Relaxed structures from a DFT study of C at the coincidence interface of Mo(110) with N-terminated WC-type TaN(0001)

They can include metastable forms and reference structures, such as a clean host or a free molecule. Learned potentials proposed many of the starting structures, and made any amorphous part.

A slab (CMo89N56Ta42), relaxed in r2SCAN with the first 43 atoms held:
188
Lattice="0 7.7175 0 -13.6428 0 0 0 0 34.03" pbc="T T F"
Ta -7.311 0.34 13.397
Ta -13.247 1.516 13.412
Ta -2.503 2.002 13.376
Ta -5.38 2.527 13.371
Ta -8.296 3.112 13.43
Ta -0.578 4.255 13.393
Ta -3.467 4.739 13.373
Ta -6.343 5.292 13.394
Ta -12.262 6.477 13.447
Ta -1.54 6.986 13.381
Ta -4.421 7.488 13.366
Ta -10.272 0.92 13.471
Ta -11.268 3.704 13.487
Ta -9.288 5.874 13.455
N -6.949 1.996 14.668
N -7.91 4.771 14.691
N -5.987 6.945 14.685
N -8.869 7.511 14.684
N -12.034 0.483 14.808
N -1.248 0.929 14.797
N -4.09 1.382 14.767
N -9.873 2.564 14.752
N -13.005 3.226 14.801
N -2.207 3.646 14.785
N -5.044 4.138 14.751
N -0.305 5.943 14.792
N -3.147 6.373 14.777
N -10.993 5.407 14.867
Mo -2.553 1.939 16.229
Mo -5.4 2.187 16.242
Mo -0.736 4.326 16.245
Mo -3.5 4.634 16.224
Mo -1.613 6.983 16.233
Mo -4.436 7.294 16.222
Mo -13.432 1.659 16.27
Mo -9.119 4.539 16.331
Mo -6.352 4.677 16.347
Mo -12.505 6.724 16.314
Mo -10.798 1.793 16.408
Mo -8.129 2.03 16.39
Mo -9.86 7.12 16.394
Mo -7.203 7.239 16.376
Mo -11.783 4.179 16.456
N -1.13 0.949 6.517
N -4.054 1.506 6.498
N -6.982 2.056 6.526
N -12.825 3.148 6.547
N -2.104 3.708 6.507
N -5.03 4.263 6.503
N -7.956 4.809 6.542
N -0.156 5.907 6.531
N -3.079 6.466 6.499
N -6.006 7.019 6.512
N -11.852 0.388 6.557
N -9.904 2.596 6.564
N -10.878 5.349 6.565
N -8.931 7.561 6.554
Ta -2.457 2.037 7.529
Ta -5.387 2.59 7.528
Ta -3.432 4.795 7.524
Ta -6.365 5.344 7.542
Ta -1.482 6.996 7.541
Ta -4.41 7.552 7.521
Ta -7.343 0.38 7.556
Ta -10.27 0.921 7.597
Ta -13.18 1.476 7.572
Ta -8.321 3.133 7.576
Ta -11.241 3.676 7.6
Ta -0.509 4.236 7.557
Ta -9.296 5.885 7.591
Ta -12.211 6.433 7.587
N -1.173 0.915 9.124
N -4.11 1.458 9.104
N -7.05 2.009 9.132
N -2.151 3.668 9.113
N -5.091 4.213 9.109
N -8.026 4.767 9.15
N -0.197 5.879 9.139
N -3.129 6.421 9.106
N -6.072 6.968 9.118
N -11.9 0.367 9.166
N -9.968 2.568 9.173
N -12.867 3.125 9.156
N -10.934 5.325 9.175
N -8.999 7.526 9.162
Ta -7.361 0.352 10.521
Ta -13.203 1.473 10.536
Ta -2.483 2.011 10.493
Ta -5.409 2.554 10.493
Ta -8.336 3.112 10.542
Ta -0.534 4.226 10.519
Ta -3.458 4.762 10.489
Ta -6.385 5.311 10.509
Ta -1.508 6.977 10.504
Ta -4.433 7.515 10.487
Ta -10.284 0.916 10.566
Ta -11.256 3.676 10.572
Ta -9.31 5.872 10.559
Ta -12.229 6.434 10.555
N -4.101 1.441 11.929
N -2.164 3.663 11.944
N -5.073 4.197 11.937
N -3.132 6.407 11.933
N -6.044 6.954 11.938
N -11.914 0.385 12.007
N -1.191 0.92 11.956
N -7.023 2.002 11.95
N -9.959 2.572 12.016
N -12.886 3.145 11.994
N -8.001 4.765 11.974
N -10.94 5.336 12.027
N -0.218 5.893 11.973
N -8.981 7.523 11.99
Mo -0.845 0.587 18.501
Mo -6.302 0.714 18.492
Mo -3.571 0.687 18.475
Mo -1.762 3.2 18.496
Mo -7.237 3.284 18.491
Mo -4.48 3.28 18.48
Mo -13.587 5.706 18.545
Mo -8.164 5.829 18.526
Mo -2.662 5.805 18.479
Mo -5.397 5.856 18.477
Mo -11.802 0.554 18.597
Mo -9.061 0.663 18.603
Mo -12.706 3.113 18.62
Mo -9.973 3.195 18.624
Mo -10.878 5.729 18.608
Mo -5.407 1.984 20.739
Mo -2.683 1.954 20.739
Mo -3.593 4.541 20.731
Mo -4.495 7.123 20.734
Mo -1.781 7.086 20.747
Mo -13.612 1.924 20.784
Mo -10.869 1.923 20.82
Mo -8.124 1.947 20.785
Mo -11.794 4.489 20.81
Mo -9.031 4.509 20.787
Mo -6.309 4.549 20.755
Mo -0.876 4.507 20.768
Mo -12.703 7.062 20.786
Mo -9.954 7.07 20.8
Mo -7.212 7.108 20.767
Mo -3.595 0.645 22.957
Mo -0.873 0.645 22.991
Mo -11.784 0.652 23.022
Mo -9.046 0.674 22.998
Mo -6.312 0.67 22.978
Mo -12.692 3.209 23.024
Mo -9.961 3.229 22.997
Mo -4.502 3.224 22.974
Mo -1.789 3.213 22.994
Mo -7.208 3.25 22.992
Mo -13.612 5.779 23.001
Mo -10.871 5.805 23.004
Mo -8.127 5.835 22.988
Mo -5.419 5.792 22.983
Mo -2.689 5.792 22.967
Mo -9.005 4.55 25.148
Mo -2.689 1.943 25.205
Mo -8.134 1.951 25.166
Mo -5.42 1.959 25.206
Mo -3.621 4.53 25.227
Mo -0.87 4.49 25.247
Mo -12.713 7.044 25.226
Mo -9.959 7.082 25.246
Mo -7.204 7.104 25.222
Mo -4.499 7.091 25.161
Mo -1.799 7.09 25.246
Mo -13.589 1.919 25.276
Mo -10.833 1.922 25.295
Mo -11.751 4.497 25.257
Mo -6.321 4.521 25.278
Mo -3.683 0.697 27.342
Mo -12.528 3.191 27.346
Mo -1.817 3.225 27.349
Mo -4.428 3.295 27.313
Mo -2.706 5.818 27.339
Mo -11.943 0.393 27.425
Mo -9.004 0.632 27.392
Mo -0.945 0.663 27.371
Mo -9.413 3.433 27.377
Mo -0.042 5.74 27.373
Mo -10.841 5.76 27.351
Mo -8.164 5.819 27.386
Mo -6.782 1.85 27.506
Mo -5.888 7.177 27.52
C -10.743 1.994 27.696

A slab (Mo89N56Ta42), relaxed in r2SCAN with the first 43 atoms held:
187
Lattice="0 7.7175 0 -13.6428 0 0 0 0 34.03" pbc="T T F"
Ta -7.311 0.34 13.397
Ta -13.247 1.516 13.412
Ta -2.503 2.002 13.376
Ta -5.38 2.527 13.371
Ta -8.296 3.112 13.43
Ta -0.578 4.255 13.393
Ta -3.467 4.739 13.373
Ta -6.343 5.292 13.394
Ta -12.262 6.477 13.447
Ta -1.54 6.986 13.381
Ta -4.421 7.488 13.366
Ta -10.272 0.92 13.471
Ta -11.268 3.704 13.487
Ta -9.288 5.874 13.455
N -6.949 1.996 14.668
N -7.91 4.771 14.691
N -5.987 6.945 14.685
N -8.869 7.511 14.684
N -12.034 0.483 14.808
N -1.248 0.929 14.797
N -4.09 1.382 14.767
N -9.873 2.564 14.752
N -13.005 3.226 14.801
N -2.207 3.646 14.785
N -5.044 4.138 14.751
N -0.305 5.943 14.792
N -3.147 6.373 14.777
N -10.993 5.407 14.867
Mo -2.553 1.939 16.229
Mo -5.4 2.187 16.242
Mo -0.736 4.326 16.245
Mo -3.5 4.634 16.224
Mo -1.613 6.983 16.233
Mo -4.436 7.294 16.222
Mo -13.432 1.659 16.27
Mo -9.119 4.539 16.331
Mo -6.352 4.677 16.347
Mo -12.505 6.724 16.314
Mo -10.798 1.793 16.408
Mo -8.129 2.03 16.39
Mo -9.86 7.12 16.394
Mo -7.203 7.239 16.376
Mo -11.783 4.179 16.456
N -1.13 0.949 6.517
N -4.055 1.506 6.498
N -6.982 2.056 6.526
N -12.825 3.148 6.547
N -2.104 3.708 6.507
N -5.03 4.263 6.503
N -7.956 4.809 6.543
N -0.157 5.907 6.531
N -3.079 6.466 6.499
N -6.007 7.019 6.512
N -11.853 0.388 6.557
N -9.904 2.596 6.564
N -10.878 5.349 6.565
N -8.931 7.561 6.554
Ta -2.457 2.037 7.529
Ta -5.387 2.59 7.528
Ta -3.432 4.795 7.524
Ta -6.365 5.344 7.542
Ta -1.482 6.996 7.541
Ta -4.41 7.552 7.521
Ta -7.343 0.38 7.556
Ta -10.27 0.921 7.597
Ta -13.181 1.476 7.572
Ta -8.321 3.133 7.576
Ta -11.241 3.676 7.6
Ta -0.509 4.236 7.557
Ta -9.296 5.885 7.591
Ta -12.211 6.433 7.588
N -1.173 0.915 9.124
N -4.11 1.458 9.104
N -7.05 2.009 9.132
N -2.151 3.668 9.113
N -5.091 4.213 9.109
N -8.026 4.768 9.15
N -0.197 5.879 9.139
N -3.129 6.421 9.106
N -6.071 6.968 9.118
N -11.9 0.367 9.166
N -9.968 2.568 9.173
N -12.867 3.125 9.156
N -10.934 5.325 9.175
N -8.999 7.526 9.162
Ta -7.361 0.352 10.521
Ta -13.203 1.473 10.536
Ta -2.483 2.011 10.494
Ta -5.409 2.554 10.493
Ta -8.336 3.112 10.542
Ta -0.534 4.226 10.519
Ta -3.458 4.762 10.489
Ta -6.385 5.311 10.509
Ta -1.508 6.977 10.504
Ta -4.433 7.515 10.487
Ta -10.284 0.916 10.566
Ta -11.256 3.676 10.572
Ta -9.31 5.872 10.559
Ta -12.229 6.434 10.555
N -4.101 1.441 11.929
N -2.164 3.663 11.944
N -5.073 4.197 11.937
N -3.132 6.407 11.933
N -6.044 6.954 11.939
N -11.914 0.385 12.007
N -1.191 0.92 11.956
N -7.023 2.002 11.95
N -9.959 2.572 12.016
N -12.886 3.145 11.994
N -8.001 4.765 11.974
N -10.94 5.336 12.027
N -0.218 5.893 11.973
N -8.981 7.523 11.99
Mo -0.843 0.586 18.5
Mo -6.302 0.712 18.494
Mo -3.572 0.687 18.473
Mo -1.763 3.198 18.495
Mo -7.237 3.282 18.494
Mo -4.48 3.279 18.48
Mo -13.586 5.703 18.544
Mo -8.162 5.827 18.525
Mo -2.661 5.804 18.477
Mo -5.397 5.854 18.477
Mo -11.799 0.551 18.596
Mo -9.058 0.661 18.605
Mo -12.703 3.113 18.62
Mo -9.97 3.195 18.625
Mo -10.875 5.728 18.612
Mo -5.41 1.981 20.74
Mo -2.682 1.953 20.735
Mo -3.595 4.54 20.728
Mo -4.494 7.121 20.732
Mo -1.78 7.086 20.745
Mo -13.611 1.923 20.777
Mo -10.862 1.918 20.818
Mo -8.122 1.941 20.787
Mo -11.791 4.486 20.81
Mo -9.029 4.5 20.796
Mo -6.311 4.547 20.759
Mo -0.875 4.51 20.762
Mo -12.695 7.063 20.787
Mo -9.947 7.062 20.801
Mo -7.21 7.1 20.768
Mo -11.784 0.642 23.009
Mo -3.596 0.647 22.954
Mo -0.872 0.646 22.986
Mo -9.036 0.656 23.004
Mo -6.312 0.655 22.98
Mo -12.693 3.216 23.009
Mo -9.957 3.223 23.009
Mo -7.212 3.242 23.009
Mo -4.499 3.219 22.973
Mo -1.791 3.221 22.983
Mo -13.61 5.791 23
Mo -10.86 5.792 23.018
Mo -8.13 5.807 23.014
Mo -5.418 5.786 22.981
Mo -2.686 5.794 22.965
Mo -13.601 1.938 25.245
Mo -8.137 1.923 25.178
Mo -5.425 1.953 25.212
Mo -2.682 1.954 25.2
Mo -11.778 4.503 25.249
Mo -3.614 4.539 25.223
Mo -0.868 4.513 25.235
Mo -9.954 7.06 25.229
Mo -7.188 7.069 25.234
Mo -4.485 7.092 25.157
Mo -1.786 7.104 25.241
Mo -10.854 1.909 25.264
Mo -9.017 4.479 25.251
Mo -6.307 4.509 25.267
Mo -12.691 7.076 25.251
Mo -3.673 0.709 27.341
Mo -9.943 3.152 27.326
Mo -1.8 3.234 27.341
Mo -4.4 3.289 27.314
Mo -8.236 5.703 27.334
Mo -2.706 5.857 27.312
Mo -11.773 0.616 27.365
Mo -8.966 0.563 27.359
Mo -0.879 0.679 27.357
Mo -12.66 3.235 27.362
Mo -13.634 5.78 27.358
Mo -10.851 5.774 27.354
Mo -6.742 1.774 27.519
Mo -5.87 7.172 27.527

A slab (CMo88N56Ta42), relaxed in r2SCAN with the first 43 atoms held:
187
Lattice="0 7.7175 0 -13.6428 0 0 0 0 34.03" pbc="T T F"
Ta -7.311 0.34 13.397
Ta -13.247 1.516 13.412
Ta -2.503 2.002 13.376
Ta -5.38 2.527 13.371
Ta -8.296 3.112 13.43
Ta -0.578 4.255 13.393
Ta -3.467 4.739 13.373
Ta -6.343 5.292 13.394
Ta -12.262 6.477 13.447
Ta -1.54 6.986 13.381
Ta -4.421 7.488 13.366
Ta -10.272 0.92 13.471
Ta -11.268 3.704 13.487
Ta -9.288 5.874 13.455
N -6.949 1.996 14.668
N -7.91 4.771 14.691
N -5.987 6.945 14.685
N -8.869 7.511 14.684
N -12.034 0.483 14.808
N -1.248 0.929 14.797
N -4.09 1.382 14.767
N -9.873 2.564 14.752
N -13.005 3.226 14.801
N -2.207 3.646 14.785
N -5.044 4.138 14.751
N -0.305 5.943 14.792
N -3.147 6.373 14.777
N -10.993 5.407 14.867
Mo -2.553 1.939 16.229
Mo -5.4 2.187 16.242
Mo -0.736 4.326 16.245
Mo -3.5 4.634 16.224
Mo -1.613 6.983 16.233
Mo -4.436 7.294 16.222
Mo -13.432 1.659 16.27
Mo -9.119 4.539 16.331
Mo -6.352 4.677 16.347
Mo -12.505 6.724 16.314
Mo -10.798 1.793 16.408
Mo -8.129 2.03 16.39
Mo -9.86 7.12 16.394
Mo -7.203 7.239 16.376
Mo -11.783 4.179 16.456
N -1.13 0.949 6.517
N -4.054 1.506 6.498
N -6.981 2.056 6.526
N -12.825 3.148 6.547
N -2.104 3.708 6.507
N -5.03 4.263 6.503
N -7.956 4.809 6.543
N -0.156 5.907 6.531
N -3.079 6.466 6.5
N -6.006 7.019 6.512
N -11.852 0.388 6.557
N -9.904 2.596 6.564
N -10.878 5.349 6.565
N -8.93 7.561 6.555
Ta -2.456 2.037 7.53
Ta -5.387 2.59 7.528
Ta -3.432 4.795 7.524
Ta -6.365 5.344 7.542
Ta -1.482 6.996 7.541
Ta -4.409 7.552 7.522
Ta -7.343 0.38 7.557
Ta -10.27 0.921 7.598
Ta -13.18 1.476 7.572
Ta -8.321 3.133 7.577
Ta -11.241 3.676 7.6
Ta -0.509 4.236 7.557
Ta -9.296 5.885 7.591
Ta -12.211 6.433 7.588
N -1.173 0.915 9.124
N -4.11 1.458 9.104
N -7.05 2.009 9.132
N -2.151 3.668 9.114
N -5.091 4.213 9.109
N -8.026 4.767 9.15
N -0.197 5.879 9.14
N -3.129 6.421 9.106
N -6.072 6.968 9.118
N -11.9 0.367 9.166
N -9.968 2.568 9.173
N -12.867 3.125 9.156
N -10.934 5.325 9.175
N -8.999 7.526 9.162
Ta -7.361 0.352 10.521
Ta -13.203 1.473 10.536
Ta -2.483 2.011 10.494
Ta -5.409 2.554 10.494
Ta -8.336 3.112 10.542
Ta -0.533 4.226 10.519
Ta -3.458 4.762 10.489
Ta -6.385 5.311 10.509
Ta -1.508 6.977 10.504
Ta -4.433 7.515 10.487
Ta -10.284 0.916 10.566
Ta -11.256 3.676 10.572
Ta -9.31 5.872 10.559
Ta -12.229 6.434 10.555
N -4.101 1.441 11.929
N -2.164 3.663 11.944
N -5.073 4.196 11.937
N -3.132 6.407 11.933
N -6.044 6.954 11.939
N -11.914 0.385 12.007
N -1.191 0.92 11.955
N -7.022 2.002 11.95
N -9.959 2.572 12.016
N -12.885 3.145 11.994
N -8.001 4.765 11.974
N -10.94 5.336 12.027
N -0.217 5.893 11.974
N -8.982 7.523 11.99
Mo -0.833 0.587 18.499
Mo -6.303 0.715 18.493
Mo -3.575 0.698 18.462
Mo -1.757 3.198 18.492
Mo -7.241 3.284 18.497
Mo -4.48 3.284 18.475
Mo -13.576 5.707 18.544
Mo -8.165 5.829 18.529
Mo -2.656 5.808 18.475
Mo -5.394 5.86 18.474
Mo -11.788 0.557 18.599
Mo -9.061 0.665 18.614
Mo -12.696 3.114 18.621
Mo -9.97 3.196 18.632
Mo -10.871 5.728 18.613
Mo -5.405 1.985 20.737
Mo -2.677 1.951 20.724
Mo -3.595 4.549 20.714
Mo -6.306 4.552 20.749
Mo -4.501 7.126 20.727
Mo -1.796 7.11 20.712
Mo -13.593 1.927 20.78
Mo -10.869 1.926 20.837
Mo -8.12 1.943 20.79
Mo -11.781 4.486 20.839
Mo -9.027 4.508 20.814
Mo -0.872 4.501 20.75
Mo -12.674 7.069 20.781
Mo -9.935 7.064 20.811
Mo -7.206 7.098 20.761
Mo -1.784 3.229 22.939
Mo -2.705 5.827 22.942
Mo -0.055 5.862 22.883
Mo -11.752 0.623 23.02
Mo -9.007 0.627 22.995
Mo -6.295 0.661 22.989
Mo -3.587 0.664 22.969
Mo -0.848 0.679 22.986
Mo -9.9 3.192 23.037
Mo -7.197 3.236 23.015
Mo -4.492 3.243 22.96
Mo -8.12 5.796 23.014
Mo -5.402 5.809 22.976
Mo -12.628 3.275 23.114
Mo -10.883 5.744 23.082
C -12.44 4.972 24.393
Mo -0.879 4.542 25.131
Mo -13.568 1.872 25.219
Mo -10.824 1.863 25.239
Mo -8.086 1.937 25.233
Mo -5.37 1.958 25.22
Mo -2.652 1.967 25.201
Mo -6.286 4.527 25.238
Mo -3.595 4.548 25.203
Mo -9.877 7.081 25.247
Mo -7.157 7.076 25.239
Mo -4.473 7.104 25.227
Mo -1.746 7.107 25.224
Mo -9.04 4.496 25.287
Mo -12.598 6.918 25.277
Mo -12.187 4.007 26.245
Mo -11.692 0.617 27.334
Mo -6.276 0.729 27.333
Mo -3.54 0.748 27.3
Mo -0.791 0.668 27.302
Mo -7.185 3.191 27.322
Mo -4.395 3.214 27.306
Mo -1.687 3.295 27.263
Mo -2.566 5.793 27.309
Mo -8.945 0.624 27.394
Mo -9.815 3.22 27.36
Mo -10.679 5.884 27.407
Mo -8.132 5.868 27.383
Mo -0.034 5.889 27.444

A slab (Mo88N56Ta42), relaxed in r2SCAN with the first 43 atoms held:
186
Lattice="0 7.7175 0 -13.6428 0 0 0 0 34.03" pbc="T T F"
Ta -7.311 0.34 13.397
Ta -13.246 1.516 13.412
Ta -2.503 2.002 13.376
Ta -5.38 2.526 13.371
Ta -8.296 3.111 13.43
Ta -0.578 4.255 13.393
Ta -3.467 4.739 13.373
Ta -6.343 5.292 13.394
Ta -12.262 6.476 13.447
Ta -1.54 6.986 13.381
Ta -4.42 7.487 13.366
Ta -10.272 0.92 13.471
Ta -11.268 3.704 13.487
Ta -9.288 5.873 13.455
N -6.949 1.996 14.668
N -7.91 4.77 14.691
N -5.987 6.945 14.685
N -8.869 7.51 14.684
N -12.034 0.483 14.808
N -1.248 0.929 14.797
N -4.09 1.382 14.767
N -9.873 2.564 14.752
N -13.005 3.226 14.8
N -2.207 3.645 14.785
N -5.044 4.138 14.751
N -0.305 5.942 14.792
N -3.147 6.372 14.777
N -10.993 5.406 14.867
Mo -2.553 1.938 16.229
Mo -5.4 2.187 16.242
Mo -0.736 4.326 16.245
Mo -3.5 4.633 16.224
Mo -1.613 6.983 16.233
Mo -4.436 7.294 16.222
Mo -13.432 1.659 16.27
Mo -9.119 4.539 16.331
Mo -6.351 4.676 16.347
Mo -12.505 6.724 16.314
Mo -10.798 1.793 16.409
Mo -8.129 2.029 16.39
Mo -9.86 7.12 16.393
Mo -7.203 7.239 16.376
Mo -11.783 4.179 16.456
N -1.127 0.949 6.517
N -4.051 1.507 6.497
N -6.978 2.057 6.526
N -12.822 3.148 6.547
N -2.101 3.708 6.506
N -5.027 4.264 6.503
N -7.953 4.81 6.543
N -0.153 5.907 6.531
N -3.076 6.466 6.499
N -6.003 7.019 6.512
N -11.849 0.388 6.557
N -9.901 2.596 6.564
N -10.875 5.349 6.565
N -8.927 7.561 6.554
Ta -2.456 2.038 7.529
Ta -5.386 2.59 7.528
Ta -3.431 4.795 7.523
Ta -6.364 5.345 7.542
Ta -1.481 6.996 7.541
Ta -4.409 7.552 7.521
Ta -7.343 0.381 7.557
Ta -10.27 0.921 7.598
Ta -13.18 1.476 7.572
Ta -8.32 3.134 7.576
Ta -11.24 3.676 7.6
Ta -0.508 4.236 7.557
Ta -9.296 5.885 7.591
Ta -12.21 6.433 7.588
N -1.174 0.915 9.124
N -4.11 1.458 9.103
N -7.051 2.01 9.132
N -2.151 3.669 9.113
N -5.092 4.213 9.109
N -8.026 4.768 9.15
N -0.198 5.879 9.139
N -3.13 6.421 9.105
N -6.072 6.968 9.118
N -11.9 0.367 9.166
N -9.968 2.568 9.173
N -12.867 3.125 9.156
N -10.934 5.325 9.175
N -9 7.526 9.162
Ta -7.361 0.352 10.521
Ta -13.203 1.473 10.536
Ta -2.483 2.011 10.493
Ta -5.409 2.554 10.493
Ta -8.336 3.113 10.542
Ta -0.534 4.226 10.519
Ta -3.458 4.762 10.489
Ta -6.385 5.311 10.509
Ta -1.508 6.977 10.504
Ta -4.433 7.515 10.486
Ta -10.284 0.916 10.566
Ta -11.256 3.676 10.572
Ta -9.31 5.872 10.559
Ta -12.229 6.434 10.555
N -4.101 1.441 11.929
N -2.164 3.663 11.943
N -5.074 4.197 11.937
N -3.132 6.407 11.932
N -6.044 6.954 11.939
N -11.914 0.386 12.007
N -1.191 0.92 11.955
N -7.022 2.002 11.95
N -9.959 2.572 12.016
N -12.885 3.146 11.994
N -8.001 4.765 11.974
N -10.94 5.336 12.027
N -0.217 5.894 11.973
N -8.982 7.523 11.99
Mo -0.844 0.586 18.5
Mo -6.306 0.713 18.492
Mo -3.575 0.689 18.471
Mo -1.765 3.201 18.497
Mo -7.241 3.284 18.494
Mo -4.482 3.279 18.48
Mo -13.587 5.706 18.544
Mo -8.166 5.827 18.522
Mo -2.661 5.806 18.479
Mo -5.398 5.856 18.475
Mo -11.804 0.553 18.595
Mo -9.063 0.662 18.608
Mo -12.705 3.114 18.621
Mo -9.973 3.197 18.628
Mo -10.88 5.73 18.613
Mo -2.679 1.95 20.735
Mo -5.415 1.983 20.737
Mo -3.599 4.54 20.729
Mo -4.501 7.122 20.726
Mo -1.787 7.086 20.738
Mo -13.614 1.927 20.781
Mo -10.873 1.922 20.82
Mo -8.13 1.945 20.79
Mo -11.797 4.488 20.816
Mo -9.041 4.504 20.799
Mo -6.316 4.547 20.755
Mo -0.875 4.51 20.76
Mo -12.699 7.065 20.795
Mo -9.953 7.069 20.796
Mo -7.216 7.1 20.766
Mo -3.601 0.651 22.948
Mo -2.687 5.799 22.948
Mo -11.791 0.646 23.011
Mo -9.052 0.655 22.995
Mo -6.318 0.658 22.97
Mo -0.872 0.659 22.998
Mo -12.699 3.218 23.022
Mo -9.966 3.224 23.015
Mo -7.218 3.244 23.008
Mo -4.504 3.219 22.961
Mo -1.798 3.226 22.979
Mo -13.617 5.795 23
Mo -10.875 5.787 23.029
Mo -8.139 5.812 23.003
Mo -5.424 5.787 22.973
Mo -4.492 7.094 25.139
Mo -8.144 1.92 25.169
Mo -5.436 1.949 25.221
Mo -2.691 1.961 25.197
Mo -9.024 4.475 25.246
Mo -3.616 4.545 25.198
Mo -0.861 4.515 25.231
Mo -9.966 7.064 25.228
Mo -7.199 7.063 25.203
Mo -1.796 7.117 25.225
Mo -13.614 1.947 25.254
Mo -10.892 1.941 25.284
Mo -11.791 4.506 25.279
Mo -6.3 4.509 25.25
Mo -12.695 7.088 25.252
Mo -11.739 0.591 27.331
Mo -8.924 0.606 27.346
Mo -0.899 0.602 27.316
Mo -3.676 0.695 27.341
Mo -9.821 3.197 27.262
Mo -1.884 3.223 27.329
Mo -4.323 3.314 27.345
Mo -8.22 5.732 27.302
Mo -10.864 5.841 27.321
Mo -0.043 5.846 27.318
Mo -2.726 5.85 27.302
Mo -6.717 1.801 27.523
Mo -5.876 7.2 27.51

A slab (Mo88N56Ta42), relaxed in r2SCAN with the first 43 atoms held:
186
Lattice="0 7.7175 0 -13.6428 0 0 0 0 34.03" pbc="T T F"
Ta -7.311 0.34 13.397
Ta -13.247 1.516 13.412
Ta -2.503 2.002 13.376
Ta -5.38 2.527 13.371
Ta -8.296 3.112 13.43
Ta -0.578 4.255 13.393
Ta -3.467 4.739 13.373
Ta -6.343 5.292 13.394
Ta -12.262 6.477 13.447
Ta -1.54 6.986 13.381
Ta -4.421 7.488 13.366
Ta -10.272 0.92 13.471
Ta -11.268 3.704 13.487
Ta -9.288 5.874 13.455
N -6.949 1.996 14.668
N -7.91 4.771 14.691
N -5.987 6.945 14.685
N -8.869 7.511 14.684
N -12.034 0.483 14.808
N -1.248 0.929 14.797
N -4.09 1.382 14.767
N -9.873 2.564 14.752
N -13.005 3.226 14.801
N -2.207 3.646 14.785
N -5.044 4.138 14.751
N -0.305 5.943 14.792
N -3.147 6.373 14.777
N -10.993 5.407 14.867
Mo -2.553 1.939 16.229
Mo -5.4 2.187 16.242
Mo -0.736 4.326 16.245
Mo -3.5 4.634 16.224
Mo -1.613 6.983 16.233
Mo -4.436 7.294 16.222
Mo -13.432 1.659 16.27
Mo -9.119 4.539 16.331
Mo -6.352 4.677 16.347
Mo -12.505 6.724 16.314
Mo -10.798 1.793 16.408
Mo -8.129 2.03 16.39
Mo -9.86 7.12 16.394
Mo -7.203 7.239 16.376
Mo -11.783 4.179 16.456
N -1.131 0.949 6.517
N -4.055 1.506 6.498
N -6.983 2.056 6.526
N -12.826 3.147 6.547
N -2.105 3.708 6.507
N -5.031 4.263 6.503
N -7.957 4.809 6.543
N -0.157 5.907 6.531
N -3.08 6.466 6.5
N -6.007 7.018 6.512
N -11.853 0.388 6.557
N -9.905 2.595 6.564
N -10.879 5.349 6.565
N -8.932 7.56 6.555
Ta -2.457 2.037 7.529
Ta -5.387 2.59 7.528
Ta -3.433 4.795 7.524
Ta -6.365 5.344 7.542
Ta -1.482 6.996 7.541
Ta -4.41 7.551 7.522
Ta -7.344 0.38 7.556
Ta -10.271 0.921 7.597
Ta -13.181 1.476 7.572
Ta -8.321 3.133 7.576
Ta -11.241 3.676 7.599
Ta -0.509 4.236 7.557
Ta -9.297 5.885 7.591
Ta -12.211 6.434 7.588
N -1.173 0.915 9.124
N -4.11 1.458 9.104
N -7.05 2.01 9.132
N -2.151 3.669 9.113
N -5.091 4.213 9.109
N -8.026 4.768 9.15
N -0.197 5.879 9.139
N -3.129 6.421 9.106
N -6.071 6.968 9.118
N -11.9 0.367 9.166
N -9.968 2.568 9.173
N -12.867 3.125 9.156
N -10.934 5.325 9.175
N -8.999 7.526 9.162
Ta -7.361 0.352 10.521
Ta -13.203 1.473 10.536
Ta -2.483 2.011 10.494
Ta -5.409 2.554 10.493
Ta -8.336 3.112 10.542
Ta -0.533 4.226 10.519
Ta -3.458 4.762 10.489
Ta -6.385 5.311 10.509
Ta -1.508 6.977 10.504
Ta -4.433 7.515 10.487
Ta -10.284 0.916 10.566
Ta -11.256 3.676 10.572
Ta -9.31 5.872 10.559
Ta -12.229 6.434 10.555
N -4.101 1.441 11.929
N -2.164 3.663 11.944
N -5.073 4.196 11.937
N -3.132 6.407 11.933
N -6.044 6.954 11.939
N -11.914 0.385 12.007
N -1.191 0.92 11.955
N -7.022 2.002 11.95
N -9.959 2.572 12.016
N -12.885 3.145 11.994
N -8.001 4.766 11.974
N -10.94 5.336 12.027
N -0.217 5.893 11.973
N -8.982 7.523 11.99
Mo -0.844 0.589 18.502
Mo -6.301 0.715 18.494
Mo -3.574 0.696 18.47
Mo -1.763 3.203 18.497
Mo -7.24 3.285 18.494
Mo -4.48 3.283 18.481
Mo -13.585 5.709 18.544
Mo -8.164 5.831 18.524
Mo -2.661 5.81 18.48
Mo -5.393 5.86 18.477
Mo -11.8 0.557 18.595
Mo -9.059 0.665 18.608
Mo -12.708 3.119 18.62
Mo -9.971 3.2 18.624
Mo -10.878 5.733 18.61
Mo -5.409 1.987 20.739
Mo -2.679 1.952 20.734
Mo -3.598 4.545 20.728
Mo -6.312 4.555 20.749
Mo -4.502 7.124 20.734
Mo -1.79 7.094 20.741
Mo -13.607 1.932 20.777
Mo -10.868 1.93 20.811
Mo -8.122 1.95 20.785
Mo -11.788 4.498 20.815
Mo -9.031 4.513 20.798
Mo -0.879 4.515 20.765
Mo -12.697 7.07 20.793
Mo -9.943 7.081 20.799
Mo -7.209 7.106 20.757
Mo -11.782 0.652 23.007
Mo -9.039 0.656 22.996
Mo -6.316 0.663 22.987
Mo -3.605 0.659 22.974
Mo -0.872 0.666 22.995
Mo -12.696 3.226 23.007
Mo -9.952 3.227 23.017
Mo -7.215 3.245 23.004
Mo -4.503 3.239 22.963
Mo -1.792 3.233 22.967
Mo -13.613 5.801 22.992
Mo -10.875 5.788 23.018
Mo -8.132 5.805 23.007
Mo -5.412 5.811 22.975
Mo -2.689 5.812 22.963
Mo -8.129 1.944 25.219
Mo -2.687 1.949 25.209
Mo -13.592 1.954 25.238
Mo -10.889 1.96 25.239
Mo -5.407 1.955 25.221
Mo -9.042 4.52 25.247
Mo -6.304 4.52 25.238
Mo -0.852 4.502 25.212
Mo -3.608 4.551 25.203
Mo -12.69 7.088 25.238
Mo -9.956 7.093 25.226
Mo -7.198 7.077 25.229
Mo -4.508 7.092 25.227
Mo -1.778 7.105 25.212
Mo -11.785 4.52 25.253
Mo -11.768 0.602 27.322
Mo -0.869 0.623 27.31
Mo -9.046 0.658 27.345
Mo -6.323 0.719 27.315
Mo -3.596 0.711 27.308
Mo -9.884 3.193 27.34
Mo -7.277 3.178 27.314
Mo -4.411 3.199 27.33
Mo -1.89 3.28 27.341
Mo -8.2 5.828 27.332
Mo -2.581 5.769 27.339
Mo -10.809 5.856 27.318
Mo -0.05 5.851 27.331
